Relaxed surfaces of Fe5Co4 (I4/mmm)

Miller indices refer to the conventional cell with roughly a = 2.8 Å, c = 25.6 Å. A slab's termination, or an adsorbate's site, needn't be the most stable one. Unless it was free, the lattice is the bulk crystal's, which may come from another functional.

A (110) slab (20 Co and 25 Fe atoms, net moment 104.8 μB), relaxed in RPBE:
45
Lattice="4.0638 0 0 -2.0319 12.9702 0 0 0 22.2677" pbc="T T F"
Fe 0 0 7.043
Fe 0 2.859 7.045
Fe 2.032 10.111 7.045
Fe 0 5.705 7.083
Fe 2.032 7.265 7.083
Co 2.032 1.437 7.189
Co 2.032 4.315 7.185
Co 0 8.655 7.185
Co 0 11.533 7.189
Fe 2.032 0 9.094
Co 0 1.434 9.102
Fe 2.032 2.872 9.096
Co 0 4.302 9.105
Fe 2.032 5.754 9.092
Fe 0 7.217 9.092
Co 2.032 8.668 9.105
Fe 0 10.098 9.096
Co 2.032 11.537 9.102
Fe 0 0 11.134
Co 2.032 1.436 11.134
Fe 0 2.867 11.134
Co 2.032 4.31 11.134
Fe 0 5.736 11.134
Fe 2.032 7.235 11.134
Co 0 8.66 11.134
Fe 2.032 10.103 11.134
Co 0 11.535 11.134
Fe 2.032 0 13.174
Co 0 1.434 13.166
Fe 2.032 2.872 13.171
Co 0 4.302 13.162
Fe 2.032 5.754 13.175
Fe 0 7.217 13.175
Co 2.032 8.668 13.162
Fe 0 10.098 13.171
Co 2.032 11.537 13.166
Co 2.032 1.437 15.078
Co 2.032 4.315 15.083
Co 0 8.655 15.083
Co 0 11.533 15.078
Fe 0 0 15.224
Fe 0 2.859 15.222
Fe 0 5.705 15.185
Fe 2.032 7.265 15.185
Fe 2.032 10.111 15.222

A (110) slab with H added as an adsorbate (40 Co, 50 Fe and 1 H atoms, net moment 209.2 μB), relaxed in RPBE with the first 54 atoms held:
91
Lattice="8.1277 0 0 -2.0319 12.9702 0 0 0 22.2677" pbc="T T F"
Fe 0 0 5.793
Fe 4.064 0 5.793
Fe 0 2.859 5.795
Fe 4.064 2.859 5.795
Fe 0 5.705 5.833
Fe 4.064 5.705 5.833
Fe 2.032 7.265 5.833
Fe 6.096 7.265 5.833
Fe 2.032 10.111 5.795
Fe 6.096 10.111 5.795
Co 2.032 1.437 5.939
Co 6.096 1.437 5.939
Co 2.032 4.315 5.935
Co 6.096 4.315 5.935
Co 0 8.655 5.935
Co 4.064 8.655 5.935
Co 0 11.533 5.939
Co 4.064 11.533 5.939
Fe 2.032 0 7.844
Fe 6.096 0 7.844
Fe 2.032 2.872 7.846
Fe 6.096 2.872 7.846
Fe 2.032 5.754 7.842
Fe 6.096 5.754 7.842
Fe 0 7.217 7.842
Fe 4.064 7.217 7.842
Fe 0 10.098 7.846
Fe 4.064 10.098 7.846
Co 0 1.434 7.852
Co 4.064 1.434 7.852
Co 0 4.302 7.855
Co 4.064 4.302 7.855
Co 2.032 8.668 7.855
Co 6.096 8.668 7.855
Co 2.032 11.537 7.852
Co 6.096 11.537 7.852
Fe 0 0 9.884
Fe 4.064 0 9.884
Co 2.032 1.436 9.884
Co 6.096 1.436 9.884
Fe 0 2.867 9.884
Fe 4.064 2.867 9.884
Co 2.032 4.31 9.884
Co 6.096 4.31 9.884
Fe 0 5.736 9.884
Fe 4.064 5.736 9.884
Fe 2.032 7.235 9.884
Fe 6.096 7.235 9.884
Co 0 8.66 9.884
Co 4.064 8.66 9.884
Fe 2.032 10.103 9.884
Fe 6.096 10.103 9.884
Co 0 11.535 9.884
Co 4.064 11.535 9.884
Fe 2.032 0.002 11.921
Co 0.001 1.434 11.907
Co 4.075 1.434 11.923
Fe 2.032 2.871 11.919
Fe 6.093 2.874 11.919
Co 0.001 4.296 11.92
Co 4.065 4.304 11.912
Fe 2.031 5.752 11.925
Fe 6.096 5.754 11.926
Fe 0 7.216 11.927
Fe 4.064 7.217 11.926
Co 2.032 8.668 11.913
Co 6.096 8.669 11.915
Fe 0 10.099 11.923
Fe 4.064 10.098 11.923
Co 2.033 11.534 11.916
Co 6.097 11.543 11.924
Fe 4.062 12.968 11.921
Co 2.052 1.437 13.826
Co 2.031 4.31 13.829
Co 6.091 4.323 13.831
Co 0 8.653 13.835
Co 4.064 8.655 13.833
Co -0.001 11.54 13.825
Co 4.059 11.526 13.826
Co 6.097 1.438 13.855
Fe 0.002 5.701 13.938
Fe 4.06 5.706 13.937
Fe 2.031 7.264 13.934
Fe 6.096 7.266 13.937
Fe 0.006 2.865 13.989
Fe 4.068 2.862 13.971
Fe 2.028 10.111 13.975
Fe 6.097 10.113 13.973
Fe -2.027 12.966 13.993
Fe 2.035 12.968 13.974
H 7.429 1.432 14.938

A (110) slab with H added as an adsorbate (40 Co, 50 Fe and 1 H atoms, net moment 209 μB), relaxed in RPBE with the first 54 atoms held:
91
Lattice="8.1277 0 0 -2.0319 12.9702 0 0 0 22.2677" pbc="T T F"
Fe 0 0 5.793
Fe 4.064 0 5.793
Fe 0 2.859 5.795
Fe 4.064 2.859 5.795
Fe 0 5.705 5.833
Fe 4.064 5.705 5.833
Fe 2.032 7.265 5.833
Fe 6.096 7.265 5.833
Fe 2.032 10.111 5.795
Fe 6.096 10.111 5.795
Co 2.032 1.437 5.939
Co 6.096 1.437 5.939
Co 2.032 4.315 5.935
Co 6.096 4.315 5.935
Co 0 8.655 5.935
Co 4.064 8.655 5.935
Co 0 11.533 5.939
Co 4.064 11.533 5.939
Fe 2.032 0 7.844
Fe 6.096 0 7.844
Fe 2.032 2.872 7.846
Fe 6.096 2.872 7.846
Fe 2.032 5.754 7.842
Fe 6.096 5.754 7.842
Fe 0 7.217 7.842
Fe 4.064 7.217 7.842
Fe 0 10.098 7.846
Fe 4.064 10.098 7.846
Co 0 1.434 7.852
Co 4.064 1.434 7.852
Co 0 4.302 7.855
Co 4.064 4.302 7.855
Co 2.032 8.668 7.855
Co 6.096 8.668 7.855
Co 2.032 11.537 7.852
Co 6.096 11.537 7.852
Fe 0 0 9.884
Fe 4.064 0 9.884
Co 2.032 1.436 9.884
Co 6.096 1.436 9.884
Fe 0 2.867 9.884
Fe 4.064 2.867 9.884
Co 2.032 4.31 9.884
Co 6.096 4.31 9.884
Fe 0 5.736 9.884
Fe 4.064 5.736 9.884
Fe 2.032 7.235 9.884
Fe 6.096 7.235 9.884
Co 0 8.66 9.884
Co 4.064 8.66 9.884
Fe 2.032 10.103 9.884
Fe 6.096 10.103 9.884
Co 0 11.535 9.884
Co 4.064 11.535 9.884
Fe 2.031 -0.001 11.928
Fe 6.095 0 11.926
Co 0 1.435 11.919
Co 4.063 1.434 11.917
Fe 2.031 2.874 11.925
Fe 6.097 2.873 11.924
Co 0.001 4.307 11.919
Co 4.064 4.301 11.912
Fe 2.033 5.753 11.925
Fe 6.094 5.751 11.922
Fe 0.002 7.219 11.903
Fe 4.067 7.218 11.926
Co 2.03 8.667 11.915
Co 6.096 8.666 11.912
Fe 0.001 10.093 11.931
Fe 4.064 10.098 11.922
Co 2.03 11.535 11.918
Co 6.096 11.534 11.918
Co 2.031 1.435 13.831
Co 6.095 1.438 13.829
Co 2.028 4.319 13.836
Co 6.09 4.314 13.833
Co 0.008 8.637 13.848
Co 4.067 8.657 13.832
Co 0 11.53 13.834
Co 4.062 11.532 13.831
Fe -0.005 5.727 13.943
Fe 4.066 5.708 13.928
Fe 2.054 7.253 13.938
Fe 6.094 7.252 13.947
Fe -0.001 0.003 13.977
Fe 4.064 0.001 13.975
Fe 0 2.869 13.973
Fe 4.06 2.861 13.973
Fe 2.032 10.109 13.971
Fe 6.088 10.118 13.968
H -0.469 7.262 14.852

A (110) slab with H added as an adsorbate (40 Co, 50 Fe and 1 H atoms, net moment 209.1 μB), relaxed in RPBE with the first 54 atoms held:
91
Lattice="8.1277 0 0 -2.0319 12.9702 0 0 0 22.2677" pbc="T T F"
Fe 0 0 5.793
Fe 4.064 0 5.793
Fe 0 2.859 5.795
Fe 4.064 2.859 5.795
Fe 0 5.705 5.833
Fe 4.064 5.705 5.833
Fe 2.032 7.265 5.833
Fe 6.096 7.265 5.833
Fe 2.032 10.111 5.795
Fe 6.096 10.111 5.795
Co 2.032 1.437 5.939
Co 6.096 1.437 5.939
Co 2.032 4.315 5.935
Co 6.096 4.315 5.935
Co 0 8.655 5.935
Co 4.064 8.655 5.935
Co 0 11.533 5.939
Co 4.064 11.533 5.939
Fe 2.032 0 7.844
Fe 6.096 0 7.844
Fe 2.032 2.872 7.846
Fe 6.096 2.872 7.846
Fe 2.032 5.754 7.842
Fe 6.096 5.754 7.842
Fe 0 7.217 7.842
Fe 4.064 7.217 7.842
Fe 0 10.098 7.846
Fe 4.064 10.098 7.846
Co 0 1.434 7.852
Co 4.064 1.434 7.852
Co 0 4.302 7.855
Co 4.064 4.302 7.855
Co 2.032 8.668 7.855
Co 6.096 8.668 7.855
Co 2.032 11.537 7.852
Co 6.096 11.537 7.852
Fe 0 0 9.884
Fe 4.064 0 9.884
Co 2.032 1.436 9.884
Co 6.096 1.436 9.884
Fe 0 2.867 9.884
Fe 4.064 2.867 9.884
Co 2.032 4.31 9.884
Co 6.096 4.31 9.884
Fe 0 5.736 9.884
Fe 4.064 5.736 9.884
Fe 2.032 7.235 9.884
Fe 6.096 7.235 9.884
Co 0 8.66 9.884
Co 4.064 8.66 9.884
Fe 2.032 10.103 9.884
Fe 6.096 10.103 9.884
Co 0 11.535 9.884
Co 4.064 11.535 9.884
Fe 2.033 0.003 11.931
Fe 6.096 -0.001 11.923
Co 0.001 1.434 11.917
Co 4.062 1.434 11.919
Fe 2.034 2.873 11.896
Fe 6.099 2.872 11.924
Co 0 4.302 11.913
Co 4.063 4.301 11.914
Fe 2.035 5.75 11.932
Fe 6.095 5.754 11.924
Fe 0.002 7.215 11.926
Fe 4.062 7.216 11.926
Co 2.032 8.67 11.913
Co 6.096 8.668 11.913
Fe -0.001 10.098 11.925
Fe 4.064 10.098 11.923
Co 2.031 11.538 11.918
Co 6.097 11.538 11.918
Co 6.1 1.434 13.826
Co 2.036 1.463 13.842
Co 2.033 4.289 13.844
Co 6.099 4.319 13.829
Co 0 8.654 13.834
Co 4.063 8.655 13.833
Co 0 11.539 13.832
Co 4.062 11.536 13.83
Fe -0.006 5.713 13.933
Fe 4.06 5.7 13.936
Fe 2.033 7.258 13.934
Fe 6.093 7.262 13.936
Fe 4.062 0.004 13.975
Fe -0.011 2.862 13.992
Fe 4.091 2.86 13.983
Fe 2.033 10.11 13.974
Fe 6.095 10.11 13.974
Fe 6.091 12.963 13.974
H 1.634 2.872 14.832

A (110) slab with CH3 added as an adsorbate (1 C, 40 Co, 50 Fe and 3 H atoms, net moment 209.1 μB), relaxed in RPBE with the first 54 atoms held:
94
Lattice="8.1277 0 0 -2.0319 12.9702 0 0 0 22.2677" pbc="T T F"
Fe 0 0 5.793
Fe 4.064 0 5.793
Fe 0 2.859 5.795
Fe 4.064 2.859 5.795
Fe 0 5.705 5.833
Fe 4.064 5.705 5.833
Fe 2.032 7.265 5.833
Fe 6.096 7.265 5.833
Fe 2.032 10.111 5.795
Fe 6.096 10.111 5.795
Co 2.032 1.437 5.939
Co 6.096 1.437 5.939
Co 2.032 4.315 5.935
Co 6.096 4.315 5.935
Co 0 8.655 5.935
Co 4.064 8.655 5.935
Co 0 11.533 5.939
Co 4.064 11.533 5.939
Fe 2.032 0 7.844
Fe 6.096 0 7.844
Fe 2.032 2.872 7.846
Fe 6.096 2.872 7.846
Fe 2.032 5.754 7.842
Fe 6.096 5.754 7.842
Fe 0 7.217 7.842
Fe 4.064 7.217 7.842
Fe 0 10.098 7.846
Fe 4.064 10.098 7.846
Co 0 1.434 7.852
Co 4.064 1.434 7.852
Co 0 4.302 7.855
Co 4.064 4.302 7.855
Co 2.032 8.668 7.855
Co 6.096 8.668 7.855
Co 2.032 11.537 7.852
Co 6.096 11.537 7.852
Fe 0 0 9.884
Fe 4.064 0 9.884
Co 2.032 1.436 9.884
Co 6.096 1.436 9.884
Fe 0 2.867 9.884
Fe 4.064 2.867 9.884
Co 2.032 4.31 9.884
Co 6.096 4.31 9.884
Fe 0 5.736 9.884
Fe 4.064 5.736 9.884
Fe 2.032 7.235 9.884
Fe 6.096 7.235 9.884
Co 0 8.66 9.884
Co 4.064 8.66 9.884
Fe 2.032 10.103 9.884
Fe 6.096 10.103 9.884
Co 0 11.535 9.884
Co 4.064 11.535 9.884
Fe 6.094 0.002 11.915
Co 0 1.434 11.915
Co 4.06 1.433 11.917
Fe 2.03 2.871 11.923
Fe 6.093 2.874 11.921
Co -0.001 4.299 11.912
Co 4.061 4.303 11.911
Fe 2.028 5.753 11.925
Fe 6.097 5.752 11.921
Fe 0.004 7.222 11.941
Fe 4.062 7.215 11.917
Co 2.022 8.667 11.914
Co 6.102 8.667 11.915
Fe -0.004 10.097 11.914
Fe 4.074 10.099 11.919
Co 2.021 11.537 11.919
Co 6.103 11.535 11.92
Fe 0.002 12.965 11.942
Co 2.029 1.44 13.836
Co 6.087 1.435 13.825
Co 2.03 4.308 13.833
Co 6.091 4.318 13.831
Co 4.069 8.636 13.825
Co 4.071 11.552 13.82
Fe -0.001 5.701 13.935
Fe 4.054 5.705 13.935
Fe 6.078 7.235 13.912
Fe 2.026 7.268 13.931
Co -0.002 8.698 13.885
Fe 2.108 10.108 13.944
Co 0.002 11.484 13.887
Fe 8.114 0.027 13.954
Fe -0.006 2.863 13.972
Fe 4.064 2.862 13.973
Fe 6.065 10.107 13.993
Fe 2.025 12.969 13.969
C -0.616 10.093 15.573
H -0.037 9.197 15.913
H -0.026 10.972 15.931
H -1.552 10.092 16.172

A (110) slab with CH3 added as an adsorbate (1 C, 40 Co, 50 Fe and 3 H atoms, net moment 209.1 μB), relaxed in RPBE with the first 54 atoms held:
94
Lattice="8.1277 0 0 -2.0319 12.9702 0 0 0 22.2677" pbc="T T F"
Fe 0 0 5.793
Fe 4.064 0 5.793
Fe 0 2.859 5.795
Fe 4.064 2.859 5.795
Fe 0 5.705 5.833
Fe 4.064 5.705 5.833
Fe 2.032 7.265 5.833
Fe 6.096 7.265 5.833
Fe 2.032 10.111 5.795
Fe 6.096 10.111 5.795
Co 2.032 1.437 5.939
Co 6.096 1.437 5.939
Co 2.032 4.315 5.935
Co 6.096 4.315 5.935
Co 0 8.655 5.935
Co 4.064 8.655 5.935
Co 0 11.533 5.939
Co 4.064 11.533 5.939
Fe 2.032 0 7.844
Fe 6.096 0 7.844
Fe 2.032 2.872 7.846
Fe 6.096 2.872 7.846
Fe 2.032 5.754 7.842
Fe 6.096 5.754 7.842
Fe 0 7.217 7.842
Fe 4.064 7.217 7.842
Fe 0 10.098 7.846
Fe 4.064 10.098 7.846
Co 0 1.434 7.852
Co 4.064 1.434 7.852
Co 0 4.302 7.855
Co 4.064 4.302 7.855
Co 2.032 8.668 7.855
Co 6.096 8.668 7.855
Co 2.032 11.537 7.852
Co 6.096 11.537 7.852
Fe 0 0 9.884
Fe 4.064 0 9.884
Co 2.032 1.436 9.884
Co 6.096 1.436 9.884
Fe 0 2.867 9.884
Fe 4.064 2.867 9.884
Co 2.032 4.31 9.884
Co 6.096 4.31 9.884
Fe 0 5.736 9.884
Fe 4.064 5.736 9.884
Fe 2.032 7.235 9.884
Fe 6.096 7.235 9.884
Co 0 8.66 9.884
Co 4.064 8.66 9.884
Fe 2.032 10.103 9.884
Fe 6.096 10.103 9.884
Co 0 11.535 9.884
Co 4.064 11.535 9.884
Fe 2.03 -0.001 11.917
Fe 6.098 0.004 11.93
Co -0.003 1.435 11.918
Co 4.079 1.434 11.922
Fe 2.03 2.873 11.915
Fe 6.097 2.869 11.928
Co 0.002 4.295 11.919
Co 4.065 4.306 11.909
Fe 2.031 5.753 11.924
Fe 6.097 5.754 11.922
Fe 0.001 7.218 11.926
Fe 4.064 7.217 11.925
Co 2.032 8.668 11.913
Co 6.096 8.667 11.913
Fe 0 10.098 11.922
Fe 4.065 10.098 11.92
Co 2.033 11.533 11.913
Co 6.097 11.544 11.923
Co 2.071 1.436 13.807
Co 2.032 4.307 13.827
Co 6.088 4.332 13.826
Co -0.001 8.653 13.836
Co 4.064 8.656 13.833
Co -0.001 11.542 13.824
Co 4.057 11.517 13.821
Co 6.098 1.438 13.89
Fe 0.002 5.7 13.934
Fe 4.057 5.708 13.936
Fe 2.031 7.266 13.934
Fe 6.096 7.263 13.936
Fe 0.005 0.004 14.004
Fe 0.007 2.856 14.001
Fe 4.065 2.873 13.959
Fe 2.025 10.11 13.973
Fe 6.097 10.113 13.97
Fe 2.033 12.957 13.961
C 7.38 1.433 15.642
H 7.903 0.55 16.075
H 6.375 1.437 16.106
H -0.218 2.313 16.075

A (110) slab (40 Co and 50 Fe atoms, net moment 209.3 μB), relaxed in RPBE with the first 54 atoms held:
90
Lattice="8.1277 0 0 -2.0319 12.9702 0 0 0 22.2677" pbc="T T F"
Fe 0 0 5.793
Fe 4.064 0 5.793
Fe 0 2.859 5.795
Fe 4.064 2.859 5.795
Fe 0 5.705 5.833
Fe 4.064 5.705 5.833
Fe 2.032 7.265 5.833
Fe 6.096 7.265 5.833
Fe 2.032 10.111 5.795
Fe 6.096 10.111 5.795
Co 2.032 1.437 5.939
Co 6.096 1.437 5.939
Co 2.032 4.315 5.935
Co 6.096 4.315 5.935
Co 0 8.655 5.935
Co 4.064 8.655 5.935
Co 0 11.533 5.939
Co 4.064 11.533 5.939
Fe 2.032 0 7.844
Fe 6.096 0 7.844
Fe 2.032 2.872 7.846
Fe 6.096 2.872 7.846
Fe 2.032 5.754 7.842
Fe 6.096 5.754 7.842
Fe 0 7.217 7.842
Fe 4.064 7.217 7.842
Fe 0 10.098 7.846
Fe 4.064 10.098 7.846
Co 0 1.434 7.852
Co 4.064 1.434 7.852
Co 0 4.302 7.855
Co 4.064 4.302 7.855
Co 2.032 8.668 7.855
Co 6.096 8.668 7.855
Co 2.032 11.537 7.852
Co 6.096 11.537 7.852
Fe 0 0 9.884
Fe 4.064 0 9.884
Co 2.032 1.436 9.884
Co 6.096 1.436 9.884
Fe 0 2.867 9.884
Fe 4.064 2.867 9.884
Co 2.032 4.31 9.884
Co 6.096 4.31 9.884
Fe 0 5.736 9.884
Fe 4.064 5.736 9.884
Fe 2.032 7.235 9.884
Fe 6.096 7.235 9.884
Co 0 8.66 9.884
Co 4.064 8.66 9.884
Fe 2.032 10.103 9.884
Fe 6.096 10.103 9.884
Co 0 11.535 9.884
Co 4.064 11.535 9.884
Fe 2.032 0 11.924
Fe 6.096 0 11.924
Co 0 1.434 11.917
Co 4.063 1.434 11.917
Fe 2.032 2.872 11.922
Fe 6.096 2.872 11.922
Co 0 4.302 11.913
Co 4.064 4.302 11.913
Fe 2.032 5.754 11.926
Fe 6.096 5.753 11.925
Fe 0 7.217 11.925
Fe 4.064 7.217 11.926
Co 2.032 8.668 11.913
Co 6.096 8.668 11.913
Fe 0 10.098 11.922
Fe 4.064 10.098 11.922
Co 2.032 11.536 11.917
Co 6.096 11.536 11.917
Co 2.031 1.436 13.829
Co 6.095 1.437 13.828
Co 2.032 4.316 13.833
Co 6.095 4.316 13.833
Co 0 8.654 13.833
Co 4.064 8.655 13.833
Co 0 11.534 13.828
Co 4.064 11.533 13.829
Fe 0 5.705 13.935
Fe 4.064 5.705 13.936
Fe 2.032 7.266 13.935
Fe 6.095 7.265 13.935
Fe 0 0 13.974
Fe 4.064 0 13.975
Fe 0 2.859 13.971
Fe 4.063 2.859 13.971
Fe 2.031 10.111 13.972
Fe 6.096 10.111 13.971
